Relaxed point defects in KBiO3 (P-31c)

Each is one defect in a periodic cell, named by the atoms that it adds and removes. Nearby atoms may have rearranged, and its site needn't be the most stable one. Unless it was free, the lattice is the bulk crystal's, which may come from another functional.

Bi in place of one O atom (Bi13K12O35, charge +5), loosely relaxed in r2SCAN:
60
Lattice="8.5349 4.9276 0 0 9.8552 0 0 0 12.2621" pbc="T T T"
K 8.412 11.452 0.334
K 5.748 6.635 0.44
K 2.786 1.65 0.489
O 6.764 4.484 1.815
O 1.221 4.716 1.761
O 1.236 8.418 1.751
O 6.846 8.715 1.77
O 3.938 9.605 1.949
O 3.944 3.515 1.972
O 3.652 6.587 2.002
O 6.389 11.526 2.046
O 0.392 1.66 2.089
Bi 0.003 9.632 2.821
Bi 0.02 3.534 2.928
Bi 2.883 4.961 3.108
Bi 2.889 8.189 3.118
Bi 5.628 3.273 3.191
Bi 5.652 9.87 3.158
O 1.615 3.598 4.262
O 2.128 6.594 4.271
O 1.526 9.534 4.301
O 4.513 4.579 4.416
O 7.244 9.063 4.428
O 4.41 8.706 4.456
O 5.415 11.508 4.524
O 7.334 13.885 4.46
K 5.676 6.735 5.53
K 8.253 11.327 5.459
K 3.048 11.51 5.519
Bi 0.042 0.04 6.383
K 2.946 7.949 6.727
K 5.452 3.358 6.809
K 0.184 3.518 6.777
O 3.119 3.267 7.811
O 1.302 5.573 7.751
O 4.186 5.993 7.793
O 0.508 8.4 7.795
O 6.856 11.185 7.827
O 7.012 5.258 7.916
O 6.292 8.177 7.872
O 3.931 10.191 7.886
O 1.063 1.23 7.97
Bi 2.858 4.942 9.118
Bi 5.672 6.606 9.134
Bi 5.687 9.856 9.08
Bi 8.528 11.453 9.067
Bi 2.895 11.525 9.153
Bi 0.015 0.026 9.469
O 1.689 6.281 10.305
O 5.06 8.235 10.297
O 7.44 10.115 10.251
O 4.625 11.241 10.3
O 7.939 13.051 10.342
O 2.283 3.293 10.358
O 4.56 5.285 10.354
O 7.323 6.277 10.455
O 1.786 10.226 10.469
K 0.034 3.358 11.68
K 5.589 3.311 11.783
K 2.913 8.115 11.773

Bi in place of one O atom (Bi13K12O35, charge +4, atomic moments summing to 0.8 μB), loosely relaxed in r2SCAN:
60
Lattice="8.5349 4.9276 0 0 9.8552 0 0 0 12.2621" pbc="T T T"
K 8.399 11.55 0.366
K 5.747 6.605 0.465
K 2.851 11.5 0.458
O 6.813 8.732 1.712
O 0.458 1.804 1.813
O 6.723 4.462 1.845
O 1.203 4.86 1.795
O 1.201 8.455 1.86
O 3.926 3.504 2.005
O 3.877 9.599 1.987
O 6.32 11.511 2.006
O 3.648 6.599 2.055
Bi 0.023 3.55 2.837
Bi 8.532 14.746 2.858
Bi 2.885 4.953 3.141
Bi 5.633 9.847 3.13
Bi 5.644 3.259 3.209
Bi 2.843 8.179 3.186
O 1.597 3.55 4.216
O 2.16 6.554 4.353
O 7.252 9.029 4.367
O 4.503 4.543 4.451
O 4.433 8.675 4.458
O 1.571 9.462 4.501
O 5.424 11.47 4.518
O 7.299 13.81 4.56
K 8.238 11.285 5.426
K 5.679 6.704 5.529
K 3.065 11.52 5.518
Bi 0.039 9.837 6.256
K 0.196 3.482 6.726
K 2.959 7.969 6.733
K 5.471 3.343 6.803
O 3.141 3.273 7.817
O 1.288 5.532 7.761
O 4.176 6.01 7.811
O 0.489 8.382 7.753
O 6.858 11.173 7.823
O 1.095 1.219 7.945
O 6.993 5.264 7.928
O 6.311 8.176 7.883
O 3.952 10.195 7.878
Bi 2.86 4.943 9.125
Bi 5.686 6.597 9.139
Bi 5.692 9.852 9.082
Bi 2.892 11.518 9.141
Bi 8.532 11.464 9.055
Bi 0.02 0.038 9.411
O 1.695 6.298 10.299
O 5.048 8.231 10.296
O 7.437 10.142 10.257
O 4.626 11.246 10.292
O 7.947 13.07 10.316
O 2.295 3.29 10.359
O 4.563 5.283 10.365
O 1.789 10.205 10.445
O 7.344 6.279 10.454
K 0.041 3.381 11.663
K 5.6 3.311 11.799
K 2.905 8.118 11.832

Bi in place of one K atom (Bi13K11O36, charge +2), loosely relaxed in r2SCAN:
60
Lattice="8.5349 4.9276 0 0 9.8552 0 0 0 12.2621" pbc="T T T"
K 5.642 6.532 0.584
K 2.895 11.471 0.583
K 8.523 11.571 0.586
O 0.433 1.66 1.592
O 1.187 4.462 1.572
O 6.91 8.654 1.584
O 4.027 3.63 1.796
O 6.823 4.544 1.801
O 3.362 6.588 1.779
O 1.179 8.588 1.781
O 3.996 9.472 1.782
O 6.224 11.529 1.802
Bi 8.53 8.212 2.892
Bi 2.847 4.926 2.973
Bi 8.529 4.928 2.987
Bi 5.687 9.863 2.983
Bi 5.686 3.283 3.089
Bi 2.842 8.213 3.053
O 1.678 3.596 4.134
O 7.956 6.606 4.143
O 7.425 9.514 4.141
O 2.203 6.556 4.217
O 4.587 8.498 4.231
O 1.723 9.58 4.233
O 4.515 4.595 4.28
O 5.135 11.473 4.287
O 7.398 13.508 4.291
K 2.846 1.687 5.591
K 5.724 6.545 5.592
K 8.495 11.486 5.596
K 0 3.29 6.55
K 5.685 3.289 6.648
K 2.841 8.217 6.567
O 1.135 1.327 8.029
O 1.131 5.26 8.028
O 3.973 6.283 8.034
O 0.617 8.214 8.047
O 6.276 8.216 8.029
O 3.957 10.162 8.032
O 3.468 3.289 8.16
O 6.8 5.218 8.164
O 6.805 11.221 8.163
Bi 2.843 4.967 9.26
Bi 0.035 6.586 9.259
Bi 5.665 6.606 9.257
Bi 0.03 9.846 9.269
Bi 5.659 9.839 9.259
Bi 2.835 11.47 9.253
O 1.977 3.279 10.47
O 4.562 5.273 10.498
O 1.693 6.226 10.52
O 7.536 6.517 10.474
O 5.125 8.216 10.512
O 7.559 9.934 10.471
O 1.7 10.213 10.52
O 4.539 11.178 10.497
O 7.96 13.132 10.503
Bi 0.007 3.298 11.59
K 5.685 3.288 11.849
K 2.842 8.215 11.835

Bi in place of one K atom (Bi13K11O36, charge +3, atomic moments summing to 0.9 μB), loosely relaxed in r2SCAN:
60
Lattice="8.5349 4.9276 0 0 9.8552 0 0 0 12.2621" pbc="T T T"
K 5.636 6.537 0.556
K 0.026 6.639 0.553
K 2.863 11.469 0.563
O 0.375 1.65 1.612
O 1.191 4.459 1.616
O 6.902 8.665 1.617
O 4.028 3.616 1.807
O 6.845 4.542 1.8
O 3.368 6.586 1.796
O 1.177 8.598 1.797
O 3.998 9.49 1.804
O 6.274 11.517 1.828
Bi 8.533 8.226 2.94
Bi 2.846 4.922 2.985
Bi 0.004 9.841 3.037
Bi 5.678 9.855 3.015
Bi 5.683 3.289 3.086
Bi 2.843 8.214 3.057
O 1.69 3.589 4.161
O 2.231 6.555 4.244
O 7.941 6.603 4.159
O 7.414 9.527 4.168
O 4.529 4.603 4.279
O 4.575 8.507 4.261
O 1.734 9.577 4.254
O 5.102 11.484 4.27
O 7.391 13.48 4.288
K 2.836 1.686 5.644
K 5.714 6.552 5.64
K 8.515 11.482 5.637
K 2.839 8.22 6.589
K 8.531 8.215 6.583
K 5.688 3.29 6.67
O 1.142 1.318 8.008
O 1.134 5.266 8.006
O 3.977 6.277 8.012
O 0.606 8.213 8.022
O 6.264 8.216 8.008
O 3.959 10.169 8.015
O 3.47 3.286 8.158
O 6.798 5.221 8.157
O 6.806 11.221 8.157
Bi 2.84 4.973 9.237
Bi 0.043 6.588 9.241
Bi 5.661 6.61 9.24
Bi 0.035 9.845 9.245
Bi 5.656 9.835 9.239
Bi 2.831 11.465 9.241
O 1.964 3.283 10.44
O 7.543 6.525 10.443
O 7.563 9.928 10.441
O 4.554 5.284 10.486
O 1.692 6.219 10.51
O 5.147 8.217 10.51
O 1.687 10.226 10.516
O 4.53 11.161 10.49
O 7.973 13.132 10.488
Bi 0.002 3.299 11.458
K 2.849 8.222 11.807
K 5.685 13.136 11.81

Bi in place of one K atom (Bi13K11O36, charge +1, atomic moments summing to 0.8 μB), loosely relaxed in r2SCAN:
60
Lattice="8.5349 4.9276 0 0 9.8552 0 0 0 12.2621" pbc="T T T"
K 5.648 6.538 0.55
K 2.886 11.48 0.554
K 8.523 11.556 0.554
O 0.477 1.651 1.663
O 1.177 4.522 1.666
O 6.873 8.62 1.665
O 4.013 3.623 1.817
O 6.819 4.559 1.813
O 3.396 6.588 1.812
O 1.165 8.561 1.808
O 3.983 9.5 1.811
O 6.239 11.524 1.819
Bi 8.531 8.214 2.934
Bi 2.842 4.929 3.01
Bi 8.53 4.934 3.01
Bi 5.691 9.86 3.013
Bi 5.687 3.285 3.088
Bi 2.843 8.214 3.065
O 1.686 3.587 4.181
O 2.214 6.564 4.247
O 7.942 6.604 4.182
O 7.427 9.524 4.186
O 4.528 4.599 4.292
O 4.58 8.505 4.254
O 1.724 9.575 4.252
O 5.127 11.483 4.294
O 7.398 13.497 4.296
K 2.848 1.676 5.627
K 5.716 6.553 5.627
K 8.507 11.491 5.627
K 2.844 8.217 6.577
K 8.531 8.218 6.575
K 5.691 3.286 6.662
O 1.143 1.324 7.993
O 1.14 5.262 7.988
O 3.977 6.281 7.997
O 0.619 8.206 8.008
O 6.264 8.207 7.988
O 3.947 10.168 8.001
O 3.472 3.283 8.133
O 6.793 5.227 8.134
O 6.822 11.21 8.125
Bi 2.846 4.97 9.227
Bi 0.046 6.583 9.232
Bi 5.659 6.611 9.231
Bi 0.034 9.839 9.235
Bi 5.652 9.836 9.229
Bi 2.828 11.468 9.233
O 1.941 3.281 10.435
O 7.541 6.542 10.444
O 7.581 9.906 10.441
O 4.57 5.265 10.476
O 1.704 6.231 10.503
O 5.112 8.207 10.501
O 1.698 10.218 10.512
O 4.527 11.189 10.482
O 7.956 13.12 10.485
Bi 8.533 8.216 11.482
K 5.687 3.287 11.832
K 2.837 8.22 11.826

One interstitial K atom (Bi28K29O84, charge +1), loosely relaxed in r2SCAN:
141
Lattice="5.6899 0 -12.2621 2.845 14.7828 0 14.2248 4.9276 0" pbc="T T T"
K 8.645 1.735 -11.762
K 11.379 6.573 -11.755
K 16.938 6.62 -11.763
K 8.557 11.362 -11.765
K 14.252 11.466 -11.761
K 19.925 11.537 -11.763
K 17.031 16.414 -11.762
O 15.362 13.467 -10.453
O 9.695 3.657 -10.436
O 6.829 4.584 -10.434
O 12.512 4.588 -10.427
O 9.094 6.584 -10.424
O 14.748 6.571 -10.434
O 12.531 8.546 -10.431
O 18.232 8.49 -10.419
O 6.85 8.577 -10.447
O 9.692 9.489 -10.435
O 15.382 9.487 -10.449
O 11.932 11.505 -10.439
O 17.642 11.495 -10.449
O 12.463 14.458 -10.426
O 18.205 14.456 -10.448
O 14.752 16.43 -10.449
O 20.512 16.471 -10.425
O 18.221 18.409 -10.437
O 6.335 1.603 -10.322
O 18.207 4.687 -10.323
O 9.6 13.425 -10.324
Bi 5.709 3.29 -9.181
Bi 11.374 3.287 -9.197
Bi 8.538 4.941 -9.191
Bi 14.212 4.926 -9.191
Bi 8.534 8.219 -9.193
Bi 14.225 8.21 -9.198
Bi 11.385 9.848 -9.195
Bi 17.082 9.849 -9.211
Bi 11.376 13.125 -9.186
Bi 17.068 13.137 -9.219
Bi 14.214 14.774 -9.216
Bi 19.91 14.797 -9.211
Bi 19.903 18.08 -9.186
Bi 8.538 14.783 -9.004
O 7.403 3.623 -7.956
O 13.082 3.59 -7.97
O 10.245 4.594 -7.958
O 15.927 4.604 -7.962
O 7.949 6.586 -7.966
O 13.648 6.579 -7.962
O 10.231 8.548 -7.957
O 15.935 8.537 -7.978
O 7.396 9.538 -7.977
O 13.105 9.536 -7.973
O 18.796 9.547 -7.98
O 10.814 11.493 -7.962
O 16.492 11.5 -7.993
O 13.095 13.442 -7.985
O 18.774 13.46 -7.991
O 15.934 14.451 -7.993
O 13.641 16.422 -7.985
O 19.32 16.434 -7.982
O 5.141 1.691 -7.878
O 7.354 13.45 -7.885
O 10.282 14.423 -7.882
K 5.684 6.583 -6.601
K 11.362 6.579 -6.625
K 17.055 6.584 -6.614
K 8.554 11.469 -6.598
K 14.238 11.5 -6.616
K 17.061 16.4 -6.629
K 11.392 16.45 -6.596
K 11.368 3.261 -5.67
K 8.521 8.212 -5.65
K 14.207 8.243 -5.668
K 5.705 13.127 -5.652
K 17.075 13.129 -5.665
K 5.699 3.313 -5.636
K 11.398 13.133 -5.641
O 12.478 5.288 -4.383
O 15.406 6.261 -4.381
O 17.618 18.02 -4.387
O 3.439 3.278 -4.284
O 9.119 3.29 -4.282
O 6.826 5.261 -4.273
O 3.985 6.252 -4.274
O 9.666 6.27 -4.281
O 6.267 8.211 -4.273
O 11.946 8.219 -4.303
O 3.964 10.165 -4.286
O 9.654 10.175 -4.293
O 15.364 10.174 -4.289
O 6.824 11.175 -4.288
O 12.529 11.164 -4.308
O 9.111 13.133 -4.304
O 14.81 13.126 -4.3
O 6.833 15.108 -4.305
O 12.515 15.118 -4.307
O 9.678 16.121 -4.296
O 15.357 16.089 -4.309
Bi 14.222 4.928 -3.262
Bi 2.857 1.632 -3.08
Bi 2.849 4.915 -3.055
Bi 8.546 4.938 -3.051
Bi 11.385 6.586 -3.08
Bi 5.678 9.862 -3.054
Bi 11.374 9.864 -3.07
Bi 8.534 11.502 -3.068
Bi 14.226 11.494 -3.072
Bi 8.548 14.786 -3.076
Bi 14.221 14.771 -3.074
Bi 11.385 16.426 -3.068
Bi 17.051 16.42 -3.084
Bi 5.691 6.574 -3.047
O 13.16 6.286 -1.941
O 4.554 15.023 -1.944
O 16.425 18.108 -1.943
O 4.539 1.304 -1.83
O 2.247 3.241 -1.842
O 8.007 3.283 -1.817
O 4.554 5.255 -1.818
O 10.297 5.254 -1.84
O 7.398 6.245 -1.813
O 5.118 8.216 -1.816
O 10.83 8.206 -1.826
O 7.378 10.225 -1.816
O 13.068 10.224 -1.831
O 15.91 11.135 -1.819
O 4.527 11.221 -1.847
O 10.228 11.165 -1.835
O 8.012 13.141 -1.832
O 13.665 13.129 -1.841
O 10.248 15.124 -1.839
O 15.93 15.127 -1.831
O 13.065 16.056 -1.83
K 5.729 3.298 -0.504
K 2.835 8.174 -0.503
K 8.508 8.245 -0.505
K 14.201 8.35 -0.501
K 5.822 13.09 -0.503
K 11.38 13.139 -0.511
K 14.116 17.978 -0.504
K 0.003 0.001 -0.002

One K vacancy (Bi28K27O84, charge -1), loosely relaxed in r2SCAN:
139
Lattice="5.6899 0 -12.2621 2.845 14.7828 0 14.2248 4.9276 0" pbc="T T T"
K 8.83 1.77 -11.856
K 11.337 6.243 -11.858
K 16.813 16.622 -11.858
K 17.066 6.575 -11.784
K 8.537 11.496 -11.792
K 14.229 11.5 -11.784
K 19.915 11.496 -11.783
O 6.355 1.662 -10.415
O 9.679 3.664 -10.363
O 6.829 4.644 -10.388
O 12.562 4.574 -10.361
O 9.119 6.598 -10.388
O 14.836 6.553 -10.383
O 6.812 8.537 -10.422
O 12.488 8.453 -10.41
O 18.223 8.534 -10.43
O 15.346 9.522 -10.426
O 9.643 9.555 -10.409
O 11.966 11.485 -10.418
O 17.643 11.518 -10.426
O 9.669 13.428 -10.414
O 15.327 13.448 -10.385
O 12.491 14.454 -10.388
O 18.147 14.525 -10.414
O 14.753 16.406 -10.36
O 20.525 16.439 -10.414
O 18.226 18.377 -10.391
O 21.059 19.402 -10.424
Bi 5.71 3.293 -9.199
Bi 11.382 3.288 -9.168
Bi 8.521 8.233 -9.183
Bi 14.222 8.195 -9.193
Bi 11.379 9.829 -9.202
Bi 17.07 9.858 -9.204
Bi 11.373 13.119 -9.184
Bi 17.055 13.155 -9.195
Bi 8.562 14.795 -9.209
Bi 19.894 14.799 -9.207
Bi 19.941 18.073 -9.188
Bi 14.246 4.911 -9.137
Bi 8.545 4.955 -9.139
Bi 14.2 14.78 -9.138
O 5.124 1.654 -7.982
O 15.927 8.544 -7.967
O 7.382 9.539 -7.965
O 13.096 9.521 -7.972
O 18.781 9.524 -7.971
O 10.812 11.481 -7.962
O 16.498 11.505 -7.969
O 7.417 13.475 -7.969
O 18.767 13.468 -7.976
O 10.252 14.441 -7.955
O 19.352 16.441 -7.958
O 7.386 3.628 -7.934
O 13.089 3.594 -7.914
O 10.265 4.614 -7.915
O 15.97 4.593 -7.933
O 7.955 6.605 -7.932
O 13.673 6.576 -7.929
O 10.226 8.544 -7.949
O 13.066 13.443 -7.931
O 15.929 14.443 -7.931
O 13.638 16.44 -7.915
K 5.672 6.573 -6.619
K 11.391 6.589 -6.598
K 17.083 6.585 -6.619
K 8.54 11.497 -6.613
K 14.229 11.483 -6.607
K 11.363 16.431 -6.612
K 17.08 16.414 -6.599
K 5.688 3.285 -5.638
K 11.39 3.285 -5.634
K 8.529 8.215 -5.63
K 14.235 8.214 -5.632
K 5.693 13.13 -5.639
K 11.377 13.145 -5.63
K 17.063 13.148 -5.641
O 3.403 3.279 -4.332
O 9.108 3.284 -4.328
O 6.827 5.271 -4.335
O 12.515 5.261 -4.287
O 3.98 6.248 -4.329
O 9.688 6.248 -4.3
O 15.371 6.234 -4.308
O 6.247 8.21 -4.308
O 11.963 8.211 -4.275
O 3.975 10.184 -4.285
O 9.67 10.179 -4.279
O 15.353 10.196 -4.301
O 6.836 11.167 -4.29
O 12.517 11.177 -4.28
O 9.097 13.124 -4.301
O 14.794 13.136 -4.289
O 6.825 15.109 -4.33
O 12.521 15.121 -4.306
O 9.684 16.088 -4.332
O 15.372 16.101 -4.287
O 17.646 18.059 -4.285
Bi 2.86 1.644 -3.088
Bi 2.853 4.923 -3.083
Bi 8.525 4.923 -3.085
Bi 14.228 4.932 -3.06
Bi 5.683 6.556 -3.09
Bi 11.377 6.569 -3.055
Bi 5.693 9.85 -3.059
Bi 8.537 11.498 -3.056
Bi 14.227 11.498 -3.057
Bi 8.535 14.791 -3.083
Bi 14.221 14.785 -3.059
Bi 11.371 16.438 -3.088
Bi 17.072 16.427 -3.054
Bi 11.382 9.856 -3.043
O 4.563 1.328 -1.871
O 2.217 3.276 -1.894
O 7.939 3.287 -1.876
O 4.562 5.235 -1.875
O 7.418 6.297 -1.894
O 10.279 15.064 -1.893
O 1.726 0.33 -1.848
O 10.247 5.246 -1.842
O 13.085 6.255 -1.828
O 5.111 8.195 -1.849
O 10.787 8.205 -1.824
O 7.412 10.174 -1.83
O 13.108 10.169 -1.823
O 4.558 11.183 -1.828
O 10.248 11.193 -1.822
O 15.937 11.181 -1.841
O 7.952 13.137 -1.842
O 13.643 13.134 -1.83
O 15.944 15.101 -1.829
O 13.077 16.114 -1.847
O 16.485 18.064 -1.83
K 2.879 8.2 -0.464
K 8.495 8.19 -0.457
K 14.263 8.186 -0.459
K 5.686 13.174 -0.465
K 11.385 13.187 -0.459
K 14.2 18.049 -0.466

O in place of one K atom (Bi28K27O85, charge -4, atomic moments summing to 0.8 μB), loosely relaxed in r2SCAN:
140
Lattice="5.6899 0 -12.2621 2.845 14.7828 0 14.2248 4.9276 0" pbc="T T T"
K 8.994 1.827 -11.811
K 8.519 11.505 -11.762
K 16.763 16.611 -11.791
K 11.438 6.006 -11.654
K 16.96 6.56 -11.742
K 14.196 11.525 -11.742
K 19.912 11.508 -11.743
O 12.894 3.926 -10.744
O 15.473 3.709 -10.49
O 14.519 16.396 -10.461
O 6.37 1.7 -10.366
O 9.683 3.821 -10.386
O 18.239 4.668 -10.429
O 14.689 6.599 -10.415
O 12.483 8.516 -10.369
O 6.778 8.563 -10.385
O 18.17 8.562 -10.427
O 15.3 9.534 -10.393
O 9.605 9.58 -10.362
O 11.929 11.49 -10.385
O 17.611 11.573 -10.421
O 9.628 13.421 -10.366
O 15.302 13.486 -10.378
O 12.436 14.415 -10.397
O 18.134 14.568 -10.395
O 20.54 16.471 -10.376
O 6.804 4.667 -10.341
O 9.039 6.614 -10.346
Bi 5.645 3.326 -9.179
Bi 11.431 3.433 -9.224
Bi 14.054 4.916 -9.208
Bi 11.352 9.84 -9.164
Bi 17.028 9.923 -9.196
Bi 11.347 13.134 -9.156
Bi 17.018 13.221 -9.178
Bi 8.535 14.825 -9.187
Bi 19.883 14.849 -9.18
Bi 19.884 18.147 -9.195
Bi 8.511 4.949 -9.051
O 11.975 5.557 -9.056
Bi 8.49 8.239 -9.146
Bi 14.201 8.195 -9.112
Bi 14.153 14.857 -9.142
O 5.019 1.679 -7.986
O 13.175 3.385 -7.974
O 15.866 4.598 -7.971
O 18.732 9.591 -7.973
O 16.472 11.58 -7.957
O 7.374 13.513 -7.956
O 18.742 13.51 -7.958
O 7.24 3.676 -7.865
O 7.927 6.631 -7.869
O 10.188 8.573 -7.903
O 15.908 8.699 -7.909
O 13.047 9.536 -7.909
O 7.361 9.553 -7.926
O 10.783 11.506 -7.922
O 13.05 13.472 -7.921
O 10.234 14.489 -7.935
O 15.896 14.491 -7.919
O 13.637 16.502 -7.947
O 19.354 16.477 -7.939
O 9.987 4.327 -7.715
O 14.043 6.644 -7.734
K 11.432 6.49 -6.724
K 16.906 6.601 -6.678
K 11.4 16.551 -6.651
K 5.647 6.585 -6.591
K 8.493 11.527 -6.611
K 14.213 11.494 -6.602
K 17.121 16.371 -6.56
K 11.435 3.248 -5.68
K 5.657 13.171 -5.665
K 5.622 3.26 -5.644
K 8.557 8.212 -5.621
K 14.206 8.249 -5.573
K 17.04 13.138 -5.634
K 11.371 13.175 -5.628
O 9.697 16.092 -4.353
O 3.362 3.295 -4.319
O 9.15 3.273 -4.309
O 6.797 5.24 -4.3
O 12.496 5.242 -4.265
O 9.662 6.244 -4.291
O 15.345 6.238 -4.287
O 3.977 6.268 -4.276
O 6.268 8.197 -4.272
O 11.926 8.213 -4.258
O 9.647 10.194 -4.255
O 15.355 10.212 -4.27
O 6.808 11.193 -4.268
O 9.083 13.134 -4.309
O 14.791 13.126 -4.251
O 6.808 15.131 -4.344
O 12.531 15.111 -4.295
O 3.963 10.153 -4.246
O 12.502 11.183 -4.245
O 15.375 16.091 -4.25
O 17.65 18.046 -4.247
Bi 2.838 1.649 -3.079
Bi 8.521 4.906 -3.073
Bi 8.527 14.809 -3.102
Bi 11.378 16.427 -3.085
Bi 2.849 4.93 -3.038
Bi 14.213 4.927 -3.033
Bi 5.692 6.551 -3.034
Bi 11.353 6.564 -3.048
Bi 5.695 9.843 -3.037
Bi 11.357 9.854 -3.008
Bi 8.522 11.523 -3.041
Bi 14.214 11.488 -3.018
Bi 14.219 14.776 -3.024
Bi 17.071 16.414 -3.016
O 4.567 1.357 -1.892
O 2.212 3.274 -1.86
O 7.923 3.264 -1.88
O 7.431 6.28 -1.862
O 10.273 15.047 -1.91
O 1.721 0.331 -1.826
O 4.555 5.24 -1.82
O 10.245 5.225 -1.833
O 13.067 6.266 -1.814
O 5.136 8.197 -1.805
O 10.739 8.196 -1.806
O 13.101 10.141 -1.795
O 7.411 10.194 -1.809
O 4.561 11.18 -1.797
O 10.235 11.222 -1.801
O 15.925 11.182 -1.796
O 13.623 13.123 -1.796
O 7.927 13.167 -1.843
O 15.951 15.074 -1.791
O 13.069 16.098 -1.819
O 16.479 18.055 -1.794
K 2.934 8.164 -0.399
K 8.416 8.204 -0.401
K 14.274 8.153 -0.405
K 5.662 13.193 -0.423
K 11.366 13.226 -0.421
K 14.175 18.04 -0.436
